Relaxed point defects in NaK3Sn4O6 (R3)

Each is one defect in a periodic cell, named by the atoms that it adds and removes. Nearby atoms may have rearranged, and its site needn't be the most stable one. Unless it was free, the lattice is the bulk crystal's, which may come from another functional.

One O vacancy (K12Na4O23Sn16, charge +2), loosely relaxed in r2SCAN+rVV10:
55
Lattice="11.5171 0 0 5.7586 -9.9741 0 5.7586 -3.3247 -9.4286" pbc="T T T"
Sn 8.731 -8.254 -9.406
Sn 14.371 -8.35 -9.406
Sn 5.774 -3.348 -9.419
Na 11.65 -6.719 -8.711
O 11.663 -11.616 -8.319
O 15.711 -4.059 -8.31
K 14.419 -11.769 -8.215
K 20.231 -11.542 -8.216
O 10.24 -8.895 -8.164
O 14.138 -6.684 -8.19
K 17.076 -6.617 -8.191
O 10.215 -4.436 -8.207
O 7.204 -4.284 -8.179
Sn 8.669 -5.308 -7.272
Sn 17.262 -9.956 -7.084
Sn 14.337 -4.977 -7.065
Sn 11.552 -10.029 -7.033
Na 5.401 -3.313 -6.32
O 18.66 -10.949 -5.97
O 17.406 -8.256 -5.964
O 15.662 -10.748 -5.949
K 14.483 -8.155 -5.89
K 11.421 -3.281 -5.851
O 10.187 -11.035 -5.834
K 8.672 -8.493 -5.826
O 15.875 -5.59 -5.802
Sn 5.769 -6.632 -4.713
Sn 11.513 -6.638 -4.749
Sn 14.347 -1.672 -4.683
Sn 14.506 -11.286 -4.41
Na 17.504 -9.804 -3.9
O 12.937 -7.629 -3.635
O 9.957 -7.377 -3.626
O 11.627 -4.91 -3.645
O 8.387 -9.977 -3.473
K 11.345 -9.909 -3.508
K 14.4 -5.096 -3.499
K 8.762 -4.916 -3.472
O 16.009 -7.667 -3.441
O 10.173 -2.304 -3.425
Sn 5.798 -3.327 -2.427
Sn 8.648 -8.276 -2.332
Sn 14.381 -8.269 -2.35
Sn 11.576 -3.391 -2.293
Na 11.504 -6.677 -1.578
O 7.191 -4.323 -1.289
O 4.222 -4.061 -1.325
O 5.927 -1.605 -1.321
K 2.996 -1.561 -1.24
O 10.175 -8.937 -1.083
K 5.667 -6.621 -1.13
O 14.127 -6.645 -1.069
O 10.231 -4.387 -1.09
K 8.671 -1.834 -1.053
Sn 5.805 -0.045 -0.019

One Na vacancy (K12Na3O24Sn16, charge -1), loosely relaxed in r2SCAN+rVV10:
55
Lattice="11.5171 0 0 5.7586 -9.9741 0 5.7586 -3.3247 -9.4286" pbc="T T T"
Sn 8.678 -8.285 -9.4
Sn 14.342 -8.294 -9.395
Sn 11.533 -3.39 -9.404
Sn 5.758 -3.325 -9.415
Na 11.515 -6.653 -8.676
O 11.561 -11.513 -8.419
O 7.277 -4.278 -8.414
O 15.692 -4.175 -8.423
K 14.372 -11.774 -8.171
K 20.28 -11.594 -8.177
O 10.278 -8.804 -8.187
O 14.009 -6.651 -8.196
K 17.174 -6.568 -8.167
O 10.266 -4.487 -8.191
Sn 11.553 -9.997 -7.055
Sn 17.272 -9.975 -7.104
Sn 14.396 -4.968 -7.054
Sn 8.61 -5.005 -7.043
O 18.664 -10.996 -5.992
O 15.702 -10.672 -5.979
O 17.455 -8.283 -5.972
O 10.083 -10.668 -5.8
K 8.647 -8.378 -5.849
K 14.45 -8.269 -5.847
O 15.725 -5.875 -5.795
O 8.771 -3.395 -5.804
K 11.462 -3.311 -5.843
Sn 8.633 -11.583 -4.698
Sn 11.517 -6.654 -4.713
Sn 17.238 -6.694 -4.702
Sn 8.688 -1.695 -4.697
Na 17.277 -9.977 -3.929
O 12.928 -7.646 -3.589
O 9.955 -7.388 -3.588
O 11.655 -4.948 -3.581
K 11.404 -9.928 -3.497
K 14.404 -5.123 -3.499
K 8.744 -4.918 -3.5
O 8.306 -9.973 -3.425
O 15.995 -7.764 -3.418
O 10.258 -2.208 -3.416
Sn 5.755 -3.326 -2.436
Sn 8.615 -8.281 -2.305
Sn 14.37 -8.349 -2.295
Sn 11.57 -3.344 -2.303
Na 11.516 -6.658 -1.571
O 7.179 -4.327 -1.323
O 4.18 -4.067 -1.324
O 5.896 -1.606 -1.317
K 5.633 -6.597 -1.158
K 8.647 -1.808 -1.161
K 2.988 -1.585 -1.161
O 10.152 -8.939 -1.064
O 14.187 -6.689 -1.072
O 10.213 -4.318 -1.07

One Sn vacancy (K12Na4O24Sn15, charge -2), loosely relaxed in r2SCAN+rVV10:
55
Lattice="11.5171 0 0 5.7586 -9.9741 0 5.7586 -3.3247 -9.4286" pbc="T T T"
Sn 17.319 -13.145 -9.34
Sn 14.509 -8.416 -9.321
Sn 19.999 -8.361 -9.324
O 11.662 -11.603 -8.372
O 7.168 -4.313 -8.384
O 15.719 -4.054 -8.391
K 14.391 -11.738 -8.185
K 20.247 -11.59 -8.196
K 17.196 -6.598 -8.186
O 10 -9.142 -8.095
O 14.446 -6.718 -8.105
O 10.129 -4.07 -8.101
Sn 11.498 -10.035 -7.057
Sn 17.275 -9.971 -7.095
Sn 14.447 -4.988 -7.064
Sn 8.62 -4.938 -7.059
Na 5.761 -3.329 -6.415
O 18.719 -10.921 -5.945
O 15.733 -10.731 -5.923
O 17.388 -8.258 -5.927
O 10.28 -11.161 -5.772
K 8.642 -8.423 -5.833
K 14.491 -8.249 -5.833
O 16.035 -5.466 -5.777
O 8.262 -3.329 -5.779
K 11.424 -3.278 -5.826
Sn 5.798 -6.649 -4.664
Sn 11.519 -6.644 -4.739
Sn 14.37 -1.684 -4.655
Sn 8.631 -1.644 -4.653
Na 17.275 -9.968 -3.965
O 12.899 -7.72 -3.653
O 9.905 -7.324 -3.652
O 11.737 -4.929 -3.635
O 8.481 -9.99 -3.448
K 11.382 -10.01 -3.428
O 15.931 -7.599 -3.449
K 14.49 -5.086 -3.421
K 8.686 -4.855 -3.424
O 10.163 -2.335 -3.432
Sn 8.635 -8.252 -2.326
Sn 14.342 -8.331 -2.319
Sn 11.586 -3.371 -2.313
Na 11.516 -6.645 -1.541
O 7.388 -4.509 -1.19
O 3.937 -4.157 -1.174
K 3.173 -1.62 -1.155
O 5.956 -1.33 -1.193
O 10.197 -8.707 -1.069
O 13.962 -6.745 -1.081
K 5.579 -6.428 -1.145
O 10.391 -4.482 -1.063
K 8.53 -1.939 -1.148
Na 5.767 -3.328 -0.289
Sn 17.279 -9.972 -0.092

One interstitial O atom (K12Na4O25Sn16, charge -2), loosely relaxed in r2SCAN+rVV10:
57
Lattice="11.5171 0 0 5.7586 -9.9741 0 5.7586 -3.3247 -9.4286" pbc="T T T"
Sn 14.358 -8.284 -9.353
Sn 20.127 -8.313 -9.39
Sn 11.579 -3.351 -9.408
Na 11.543 -6.626 -8.618
K 20.367 -11.607 -8.283
O 15.845 -4.133 -8.272
K 14.431 -11.872 -8.152
O 11.732 -11.673 -8.165
O 10.184 -8.979 -8.187
K 17.175 -6.594 -8.181
O 14.089 -6.631 -8.137
O 7.254 -4.476 -8.058
O 10.304 -4.389 -8.126
Sn 17.27 -9.96 -7.077
Sn 11.564 -10.006 -7.014
Sn 14.451 -4.923 -7.028
Sn 8.758 -5.086 -6.895
Na 5.887 -3.486 -6.392
O 18.758 -10.979 -6.093
O 15.689 -10.723 -5.998
O 17.414 -8.233 -5.99
K 8.639 -8.462 -5.826
K 14.485 -8.215 -5.825
O 15.96 -5.576 -5.77
K 11.429 -3.22 -5.82
O 10.201 -10.862 -5.715
O 8.556 -3.399 -5.685
Sn 11.405 -6.564 -4.83
Sn 20.098 -11.582 -4.661
Sn 5.757 -6.694 -4.646
Sn 8.672 -1.637 -4.645
O 12.876 -7.471 -3.825
O 9.921 -7.385 -3.602
O 11.542 -4.876 -3.63
K 11.427 -9.856 -3.47
O 15.843 -7.593 -3.506
K 14.347 -5.148 -3.495
O 8.281 -9.956 -3.42
K 8.716 -4.906 -3.405
O 10.243 -2.134 -3.369
Na 17.083 -9.835 -3.286
Sn 5.738 -3.343 -2.364
Sn 14.286 -8.376 -2.305
Sn 8.607 -8.271 -2.283
Sn 11.554 -3.322 -2.302
Na 11.591 -6.688 -1.732
O 4.145 -4.068 -1.277
O 5.88 -1.63 -1.255
O 15.89 -9.131 -1.206
O 7.119 -4.345 -1.207
O 10.157 -8.953 -1.066
K 5.553 -6.686 -1.106
O 14.018 -6.641 -1.122
O 10.162 -4.254 -1.073
K 8.698 -1.665 -1.09
K 2.966 -1.577 -1.028
Sn 5.859 -9.987 -0.048

One interstitial O atom (K12Na4O25Sn16, charge -1, atomic moments summing to 0.7 μB), loosely relaxed in r2SCAN+rVV10:
57
Lattice="11.5171 0 0 5.7586 -9.9741 0 5.7586 -3.3247 -9.4286" pbc="T T T"
Sn 8.629 -8.295 -9.379
Sn 14.361 -8.299 -9.36
Sn 5.838 -3.331 -9.413
Sn 11.569 -3.347 -9.407
Na 11.555 -6.627 -8.642
K 20.333 -11.601 -8.268
O 15.822 -4.123 -8.275
K 14.43 -11.813 -8.152
O 11.697 -11.646 -8.188
O 10.188 -8.969 -8.18
K 17.164 -6.606 -8.181
O 14.106 -6.645 -8.14
O 7.193 -4.402 -8.11
O 10.283 -4.369 -8.128
Sn 17.269 -9.959 -7.073
Sn 11.555 -9.99 -7.001
Sn 14.434 -4.935 -7.03
Sn 8.713 -5.04 -6.941
Na 5.837 -3.442 -6.336
O 18.751 -10.972 -6.08
O 15.693 -10.712 -5.982
O 17.404 -8.229 -5.985
K 8.633 -8.449 -5.822
K 14.495 -8.216 -5.835
O 15.956 -5.562 -5.775
K 11.424 -3.237 -5.817
O 10.198 -10.875 -5.718
O 8.509 -3.38 -5.713
Sn 11.445 -6.604 -4.773
Sn 20.093 -11.59 -4.66
Sn 5.768 -6.673 -4.664
Sn 8.678 -1.639 -4.642
O 12.918 -7.534 -3.736
O 9.931 -7.389 -3.594
O 11.591 -4.907 -3.609
K 11.415 -9.893 -3.455
O 15.859 -7.56 -3.499
K 14.373 -5.106 -3.494
O 8.285 -9.963 -3.415
Na 17.098 -9.873 -3.364
K 8.729 -4.905 -3.424
O 10.245 -2.192 -3.4
Sn 5.749 -3.34 -2.365
Sn 8.608 -8.277 -2.283
Sn 14.326 -8.3 -2.325
Sn 11.551 -3.336 -2.299
Na 11.567 -6.669 -1.643
O 15.89 -9.288 -1.32
O 4.16 -4.063 -1.268
O 7.129 -4.348 -1.218
O 5.886 -1.629 -1.247
O 10.155 -8.95 -1.066
K 5.585 -6.686 -1.102
O 14.049 -6.646 -1.102
O 10.175 -4.282 -1.074
K 8.693 -1.7 -1.102
K 2.976 -1.573 -1.064

One interstitial K atom (K13Na4O24Sn16, charge +1), loosely relaxed in r2SCAN+rVV10:
57
Lattice="11.5171 0 0 5.7586 -9.9741 0 5.7586 -3.3247 -9.4286" pbc="T T T"
Sn 14.555 -8.458 -9.4
Sn 20.119 -8.501 -9.412
Sn 11.547 -3.307 -9.377
Na 9.837 -5.923 -9.157
O 7.356 -4.412 -8.471
O 11.735 -11.656 -8.309
O 15.831 -4.118 -8.321
K 14.455 -11.751 -8.174
K 20.318 -11.684 -8.227
K 17.313 -6.663 -8.206
O 10.134 -9.089 -8.138
K 11.975 -6.909 -8.148
O 14.589 -6.826 -8.113
O 10.239 -4.137 -7.963
Sn 17.305 -9.992 -7.11
Sn 11.575 -10.09 -7.027
Sn 14.595 -5.071 -7.018
Sn 8.571 -4.847 -6.875
O 18.785 -10.993 -6.101
Na 5.73 -3.286 -6.12
O 17.481 -8.294 -5.961
O 15.808 -10.759 -5.903
K 8.709 -8.422 -5.867
O 10.312 -11.124 -5.776
K 14.601 -8.298 -5.801
K 11.513 -3.273 -5.781
O 8.153 -3.218 -5.758
O 16.137 -5.52 -5.73
Sn 20.142 -11.632 -4.725
Sn 11.595 -6.703 -4.718
Sn 14.433 -11.563 -4.602
Sn 5.903 -6.719 -4.647
Na 17.335 -9.915 -3.98
O 11.769 -4.971 -3.665
O 8.373 -9.903 -3.585
O 12.98 -7.737 -3.611
O 10.015 -7.379 -3.608
K 14.488 -5.191 -3.491
K 8.784 -4.905 -3.46
K 11.402 -9.991 -3.442
O 16.038 -7.705 -3.444
O 10.139 -2.416 -3.403
Sn 14.441 -8.437 -2.351
Sn 8.656 -8.243 -2.362
Sn 5.813 -3.394 -2.285
Sn 11.594 -3.432 -2.344
Na 11.587 -6.745 -1.6
K 2.742 -1.419 -1.488
O 4.182 -4.191 -1.258
O 7.278 -4.341 -1.172
O 10.164 -8.982 -1.12
O 14.134 -6.827 -1.1
K 5.699 -6.671 -1.098
O 10.367 -4.554 -1.127
K 8.703 -1.858 -1.066
O 5.715 -1.742 -1.037
Sn 0.085 -0.044 -0.014

One interstitial Na atom (K12Na5O24Sn16, charge +1), loosely relaxed in r2SCAN+rVV10:
57
Lattice="11.5171 0 0 5.7586 -9.9741 0 5.7586 -3.3247 -9.4286" pbc="T T T"
Sn 8.711 -8.254 -9.423
Sn 11.496 -3.487 -9.39
Na 11.835 -6.61 -9.275
O 7.164 -4.295 -8.36
O 11.565 -11.596 -8.309
O 15.681 -4.113 -8.318
K 14.349 -11.745 -8.169
K 20.204 -11.587 -8.157
O 13.936 -6.691 -8.222
K 17.157 -6.62 -8.17
O 10.243 -8.78 -8.075
O 10.282 -4.705 -8.143
Na 10.817 -6.768 -7.214
Sn 17.257 -9.991 -7.083
Sn 14.332 -5.01 -7.055
Sn 11.53 -10.041 -6.996
Sn 8.498 -4.993 -7.01
Na 5.614 -3.321 -6.301
O 15.675 -10.709 -5.995
O 18.649 -11.002 -5.949
O 17.393 -8.293 -5.946
O 10.162 -11.003 -5.786
K 14.463 -8.244 -5.806
O 15.862 -5.681 -5.818
O 8.425 -3.327 -5.841
K 11.374 -3.317 -5.804
K 8.579 -8.506 -5.718
Sn 14.402 -11.617 -4.675
Sn 17.27 -6.691 -4.682
Sn 14.327 -1.698 -4.641
Sn 11.526 -6.69 -4.478
Na 17.271 -9.974 -3.928
K 11.362 -9.932 -3.458
K 14.424 -5.159 -3.469
K 8.799 -4.923 -3.53
O 11.703 -4.944 -3.481
O 10.208 -2.279 -3.459
O 8.35 -10.012 -3.429
O 12.94 -7.689 -3.448
O 15.976 -7.703 -3.415
O 9.951 -7.406 -3.4
Sn 5.773 -3.35 -2.588
Sn 11.57 -3.295 -2.283
Sn 8.576 -8.359 -2.216
Sn 14.431 -8.352 -2.216
O 7.249 -4.316 -1.466
Na 11.577 -6.609 -1.376
O 5.915 -1.645 -1.399
O 4.309 -4.123 -1.335
K 8.683 -1.782 -1.177
K 5.672 -6.608 -1.121
K 2.974 -1.645 -1.13
O 10.051 -9.092 -0.959
O 14.213 -6.687 -1.001
O 10.252 -4.283 -1.025
Sn 17.222 -9.977 -0.025
Sn 8.61 -4.998 -0.038

One interstitial Sn atom (K12Na4O24Sn17, charge +4), loosely relaxed in r2SCAN+rVV10:
57
Lattice="11.5171 0 0 5.7586 -9.9741 0 5.7586 -3.3247 -9.4286" pbc="T T T"
Sn 20.094 -8.283 -9.399
Sn 11.668 -13.18 -9.342
Na 11.431 -6.671 -8.713
K 14.757 -12.394 -8.397
O 7.248 -4.404 -8.399
O 10.299 -4.644 -8.267
K 20.026 -11.581 -8.204
O 14.308 -6.624 -8.232
K 17.203 -6.561 -8.195
O 15.85 -3.848 -8.234
O 10.051 -9.071 -8.132
O 12.214 -11.38 -8.041
Sn 13.636 -9.806 -7.697
Sn 17.188 -9.858 -7.132
Sn 8.661 -5.204 -7.101
Sn 14.498 -4.864 -7.067
Sn 11.131 -9.975 -6.766
O 15.106 -10.543 -6.466
Na 5.805 -3.498 -6.166
O 18.436 -10.954 -5.963
K 11.399 -3.4 -6.045
O 17.212 -8.296 -5.865
O 8.561 -3.484 -5.917
O 15.995 -5.508 -5.791
O 9.988 -11.158 -5.698
K 8.44 -8.398 -5.739
K 14.55 -7.832 -5.59
Sn 11.464 -6.751 -4.752
Sn 8.493 -1.78 -4.821
Sn 5.796 -6.612 -4.641
Sn 14.05 -1.637 -4.589
Na 17.211 -9.78 -3.785
O 11.588 -4.911 -3.821
O 10.192 -2.074 -3.696
O 9.907 -7.434 -3.633
K 8.746 -5.007 -3.635
O 12.885 -7.606 -3.549
K 14.381 -5.101 -3.473
O 8.173 -9.95 -3.408
K 11.419 -9.991 -3.445
O 15.97 -7.517 -3.355
Sn 11.547 -3.25 -2.664
Sn 5.724 -3.418 -2.453
Sn 8.705 -8.31 -2.252
Sn 14.36 -8.263 -2.283
Na 11.621 -6.731 -1.619
O 7.23 -4.443 -1.459
O 6.077 -1.749 -1.365
O 10.309 -9.105 -1.188
O 10.411 -4.194 -1.19
O 4.263 -4.139 -1.185
K 3.011 -1.679 -1.194
K 8.821 -1.563 -1.247
K 5.624 -6.611 -1.084
O 14.033 -6.66 -1.04
Sn 8.748 -4.684 -0.242
Sn 5.906 -0.23 -0.055

One interstitial Sn atom (K12Na4O24Sn17, charge +2), loosely relaxed in r2SCAN+rVV10:
57
Lattice="11.5171 0 0 5.7586 -9.9741 0 5.7586 -3.3247 -9.4286" pbc="T T T"
Sn 14.36 -8.278 -9.233
Sn 11.074 -7.389 -8.9
O 15.871 -4.12 -8.453
O 10.055 -9.198 -8.429
O 7.314 -4.367 -8.394
O 11.796 -11.665 -8.348
K 20.287 -11.695 -8.3
K 14.515 -11.753 -8.226
K 17.244 -6.617 -8.206
O 14.211 -6.568 -8.064
O 10.36 -4.054 -8.076
Na 12.091 -5.39 -7.41
Sn 11.534 -10.133 -7.079
Sn 17.291 -10.029 -7.115
Sn 8.765 -4.965 -7.089
Sn 14.738 -4.868 -6.968
Na 6.014 -3.377 -6.302
O 18.766 -11.017 -6.079
O 17.468 -8.287 -6.063
O 10.252 -11.158 -5.867
O 15.762 -10.728 -5.907
K 8.689 -8.507 -5.925
K 14.529 -8.267 -5.89
O 16.274 -5.495 -5.799
O 8.418 -3.41 -5.774
K 11.406 -3.168 -5.662
Sn 5.91 -6.788 -4.681
Sn 11.481 -6.629 -4.724
Sn 8.641 -1.677 -4.678
Sn 14.376 -1.719 -4.713
Na 17.249 -10.04 -3.91
O 12.909 -7.758 -3.799
O 9.921 -7.43 -3.704
K 11.342 -9.969 -3.594
O 15.941 -7.713 -3.553
K 14.406 -5.228 -3.567
O 8.4 -10.02 -3.524
K 8.713 -4.952 -3.452
O 11.635 -5.007 -3.477
O 10.159 -2.285 -3.39
Sn 14.319 -8.46 -2.501
Sn 5.705 -3.391 -2.501
Sn 8.618 -8.326 -2.395
Sn 11.484 -3.389 -2.248
Na 11.421 -6.787 -1.665
O 5.72 -1.695 -1.398
K 5.595 -6.893 -1.259
O 13.951 -6.831 -1.276
O 10.212 -8.895 -1.177
O 4.107 -4.188 -1.214
K 2.962 -1.609 -1.211
O 10.029 -4.306 -1.091
K 8.626 -1.791 -1.092
O 6.844 -4.44 -0.983
Sn 11.591 -9.979 -0.152
Sn 14.034 -5.234 -0.115
Sn 0.162 -0.051 -0.092

One interstitial Sn atom (K12Na4O24Sn17, charge +3, atomic moments summing to 0.7 μB), loosely relaxed in r2SCAN+rVV10:
57
Lattice="11.5171 0 0 5.7586 -9.9741 0 5.7586 -3.3247 -9.4286" pbc="T T T"
Sn 20.067 -8.308 -9.395
Sn 11.664 -13.127 -9.323
Na 11.512 -6.624 -8.738
K 14.758 -12.265 -8.42
O 7.281 -4.347 -8.431
K 19.947 -11.637 -8.265
O 10.304 -4.594 -8.281
O 15.839 -3.918 -8.313
O 14.383 -6.669 -8.21
K 17.216 -6.512 -8.231
O 9.876 -9.297 -8.137
O 12.179 -11.379 -7.948
Sn 13.504 -9.743 -7.488
Sn 17.149 -9.82 -7.138
Sn 8.667 -5.14 -7.113
Sn 14.5 -4.894 -7.101
Sn 10.911 -10.127 -6.666
O 15.124 -10.498 -6.414
Na 5.694 -3.44 -6.134
O 18.405 -10.94 -5.991
K 11.411 -3.41 -6.024
O 9.883 -11.631 -5.859
O 8.651 -3.449 -5.915
K 8.429 -8.338 -5.771
O 17.244 -8.26 -5.848
O 16.008 -5.462 -5.774
K 14.613 -7.77 -5.58
Sn 11.501 -6.695 -4.785
Sn 8.551 -1.763 -4.795
Sn 5.825 -6.565 -4.633
Sn 13.994 -1.724 -4.627
Na 17.255 -9.78 -3.841
O 11.633 -4.898 -3.755
O 10.268 -2.043 -3.691
O 12.901 -7.637 -3.603
O 9.946 -7.387 -3.649
K 8.792 -4.942 -3.582
O 8.34 -9.974 -3.536
K 14.39 -5.082 -3.452
K 11.435 -9.992 -3.447
O 16 -7.456 -3.33
Sn 11.594 -3.226 -2.602
Sn 5.753 -3.458 -2.408
Sn 8.715 -8.327 -2.331
Sn 14.372 -8.247 -2.3
Na 11.597 -6.684 -1.707
O 7.238 -4.419 -1.35
O 6.05 -1.742 -1.366
O 10.294 -9.093 -1.216
O 10.342 -4.124 -1.229
K 3.032 -1.673 -1.214
K 8.811 -1.663 -1.228
O 13.949 -6.636 -1.099
O 4.291 -4.159 -1.12
K 5.643 -6.606 -1.023
Sn 8.803 -4.805 -0.18
Sn 5.888 -0.204 -0.075

One interstitial Sn atom (K12Na4O24Sn17, charge +1, atomic moments summing to 0.5 μB), loosely relaxed in r2SCAN+rVV10:
57
Lattice="11.5171 0 0 5.7586 -9.9741 0 5.7586 -3.3247 -9.4286" pbc="T T T"
Sn 14.317 -8.247 -9.263
Sn 11.11 -7.547 -8.826
O 15.873 -4.105 -8.46
O 11.813 -11.662 -8.354
O 7.323 -4.377 -8.385
K 20.248 -11.706 -8.295
O 9.917 -9.296 -8.349
K 14.514 -11.739 -8.216
K 17.229 -6.615 -8.209
O 14.23 -6.532 -8.068
O 10.359 -4.025 -8.061
Na 12.082 -5.431 -7.495
Sn 11.509 -10.154 -7.06
Sn 17.287 -10.007 -7.116
Sn 8.777 -4.972 -7.067
Sn 14.731 -4.843 -6.973
Na 6.03 -3.378 -6.294
O 18.725 -11.003 -6.035
O 17.456 -8.272 -6.048
O 10.216 -11.227 -5.862
O 15.756 -10.703 -5.912
K 8.674 -8.511 -5.918
K 14.508 -8.249 -5.9
O 16.265 -5.478 -5.802
O 8.413 -3.369 -5.775
K 11.39 -3.173 -5.666
Sn 5.898 -6.763 -4.676
Sn 11.473 -6.628 -4.737
Sn 14.352 -1.748 -4.698
Sn 8.641 -1.649 -4.672
Na 17.254 -10.035 -3.945
O 12.9 -7.749 -3.793
O 9.914 -7.438 -3.716
K 11.335 -9.975 -3.606
K 14.398 -5.22 -3.556
O 8.421 -10.043 -3.501
O 15.925 -7.681 -3.547
O 11.618 -5.006 -3.49
K 8.72 -4.935 -3.442
O 10.171 -2.269 -3.393
Sn 14.31 -8.437 -2.48
Sn 5.726 -3.379 -2.509
Sn 8.619 -8.335 -2.392
Sn 11.496 -3.384 -2.251
Na 11.427 -6.766 -1.646
O 5.716 -1.661 -1.41
K 5.625 -6.873 -1.251
O 13.895 -6.821 -1.256
O 4.231 -4.354 -1.266
O 10.214 -8.871 -1.17
O 7.006 -4.337 -1.181
K 2.998 -1.692 -1.169
O 10.071 -4.292 -1.076
K 8.622 -1.796 -1.107
Sn 11.586 -9.976 -0.158
Sn 14.058 -5.2 -0.101
Sn 0.177 -0.05 -0.089

O in place of one K atom (K11Na4O25Sn16, charge +1), loosely relaxed in r2SCAN+rVV10:
56
Lattice="11.5171 0 0 5.7586 -9.9741 0 5.7586 -3.3247 -9.4286" pbc="T T T"
Sn 14.404 -8.337 -9.368
Sn 8.988 -8.213 -9.213
Na 11.779 -6.685 -8.537
O 7.187 -4.244 -8.372
K 14.363 -11.718 -8.336
O 11.636 -11.602 -8.344
O 10.382 -4.726 -8.264
O 15.71 -4.09 -8.329
O 10.528 -8.861 -8.203
K 17.092 -6.633 -8.156
K 20.192 -11.571 -8.114
O 14.189 -6.74 -8.094
O 8.197 -6.94 -7.895
Sn 8.662 -5.058 -7.37
Sn 17.272 -9.93 -6.953
Sn 14.416 -5.011 -7.011
Sn 11.585 -10.105 -6.946
Na 5.568 -3.403 -6.301
O 15.664 -11.014 -6.182
O 18.615 -11.091 -5.952
O 10.233 -11.173 -5.857
K 11.471 -3.414 -5.907
O 15.986 -5.603 -5.804
O 8.67 -3.918 -5.766
K 14.411 -8.297 -5.714
O 17.017 -8.537 -5.49
Sn 8.717 -1.936 -4.825
Sn 11.488 -6.674 -4.659
Sn 14.366 -1.669 -4.702
Sn 5.777 -6.723 -4.626
Na 17.445 -10.186 -3.883
O 11.645 -4.921 -3.613
O 8.39 -10.035 -3.463
K 11.36 -9.896 -3.535
O 12.921 -7.587 -3.459
K 14.395 -4.978 -3.483
O 10.233 -2.251 -3.476
O 10.05 -7.356 -3.41
K 8.728 -5.028 -3.38
O 15.89 -7.178 -3.159
Sn 8.606 -8.33 -2.39
Sn 5.78 -3.336 -2.366
Sn 11.547 -3.358 -2.326
Sn 14.37 -8.024 -2.122
Na 11.446 -6.527 -1.532
O 6.009 -1.543 -1.426
K 2.929 -1.553 -1.251
O 7.173 -4.256 -1.179
O 4.109 -3.9 -1.235
K 8.696 -1.789 -1.151
K 5.863 -6.609 -1.065
O 10.217 -4.326 -1.072
O 10.028 -9.096 -1.042
O 13.826 -6.358 -0.747
Sn 17.212 -9.96 -0.048
Sn 5.768 -0.072 -0.044

O in place of one K atom (K11Na4O25Sn16, charge -1), loosely relaxed in r2SCAN+rVV10:
56
Lattice="11.5171 0 0 5.7586 -9.9741 0 5.7586 -3.3247 -9.4286" pbc="T T T"
Sn 11.494 -13.198 -9.391
Sn 14.316 -8.284 -9.362
Sn 11.447 -3.365 -9.411
Na 11.482 -6.637 -8.6
O 10.198 -8.798 -8.283
O 7.108 -4.254 -8.286
O 15.675 -3.968 -8.323
K 14.405 -11.759 -8.179
K 20.02 -11.624 -8.226
O 11.743 -11.428 -8.241
O 14.161 -6.596 -8.182
K 17.13 -6.594 -8.185
O 10.168 -4.422 -8.167
Sn 17.269 -9.958 -7.073
Sn 11.082 -10.01 -7.011
Sn 8.554 -5.044 -7.018
Sn 14.4 -4.934 -7.009
Na 5.752 -3.391 -6.199
O 15.661 -10.716 -6.004
O 18.567 -11.077 -5.946
O 12.042 -8.829 -5.861
O 17.297 -8.273 -5.947
O 10.096 -11.265 -5.828
K 14.534 -8.195 -5.819
O 15.98 -5.546 -5.802
O 8.41 -3.393 -5.775
K 11.322 -3.379 -5.812
Sn 11.506 -6.757 -4.856
Sn 14.376 -11.625 -4.688
Sn 5.832 -6.684 -4.692
Sn 14.223 -1.715 -4.617
Na 17.274 -9.955 -3.971
O 10.043 -7.441 -3.579
K 11.37 -9.923 -3.503
O 12.938 -7.505 -3.546
K 14.362 -5.129 -3.507
K 8.779 -4.962 -3.487
O 11.627 -4.894 -3.544
O 8.287 -10.052 -3.406
O 15.992 -7.632 -3.416
O 10.152 -2.211 -3.418
Sn 8.597 -8.282 -2.422
Sn 5.713 -3.32 -2.396
Sn 14.36 -8.299 -2.334
Sn 11.501 -3.322 -2.294
Na 11.484 -6.609 -1.768
O 7.133 -4.295 -1.264
O 4.122 -4.047 -1.311
O 5.858 -1.621 -1.263
O 10.037 -8.992 -1.071
K 5.627 -6.57 -1.137
O 10.142 -4.329 -1.067
K 8.621 -1.773 -1.119
K 2.909 -1.567 -1.113
O 14.193 -6.709 -1.019
Sn 14.322 -4.938 -0.002

O in place of one K atom (K11Na4O25Sn16, charge -3), loosely relaxed in r2SCAN+rVV10:
56
Lattice="11.5171 0 0 5.7586 -9.9741 0 5.7586 -3.3247 -9.4286" pbc="T T T"
Sn 14.366 -8.282 -9.389
Sn 11.439 -3.387 -9.357
Sn 8.676 -8.292 -9.348
Na 11.495 -6.744 -8.553
O 11.517 -11.712 -8.531
O 10.29 -9.006 -8.356
O 15.667 -4.203 -8.419
O 7.143 -4.35 -8.309
K 14.247 -11.766 -8.202
K 20.295 -11.567 -8.225
O 13.947 -6.705 -8.105
K 17.176 -6.633 -8.13
O 10.213 -4.499 -8.115
Sn 17.333 -9.971 -7.096
Sn 14.357 -4.974 -7.051
Sn 11.535 -9.957 -6.977
Sn 8.57 -5.064 -6.978
Na 5.741 -3.258 -6.487
O 15.698 -10.772 -6.118
O 18.645 -11.069 -5.969
O 10.271 -11.307 -5.932
O 17.256 -8.337 -5.878
K 14.409 -8.257 -5.832
O 15.892 -5.66 -5.827
O 8.418 -3.364 -5.78
K 11.379 -3.366 -5.748
O 11 -8.555 -5.614
Sn 11.341 -6.739 -4.833
Sn 14.4 -11.57 -4.744
Sn 5.774 -6.699 -4.68
Sn 2.899 -1.66 -4.711
Na 17.375 -10.005 -3.971
O 12.935 -7.535 -3.647
O 8.45 -10.012 -3.453
K 11.347 -9.896 -3.451
K 14.332 -5.111 -3.526
O 15.947 -7.628 -3.392
K 8.843 -4.833 -3.446
O 11.713 -4.732 -3.399
O 10.196 -2.096 -3.448
O 10.067 -7.195 -3.232
Sn 8.603 -8.286 -2.354
Sn 5.732 -3.328 -2.392
Sn 14.293 -8.264 -2.325
Sn 11.563 -3.139 -2.238
Na 11.649 -6.382 -1.737
O 7.161 -4.329 -1.288
O 4.143 -4.069 -1.334
K 8.58 -1.766 -1.165
O 5.871 -1.638 -1.23
K 5.656 -6.64 -1.13
O 14.034 -6.633 -1.079
K 2.96 -1.595 -1.123
O 9.948 -9.102 -0.977
O 10.155 -4.072 -0.983
Sn 11.479 -0.112 -0.134
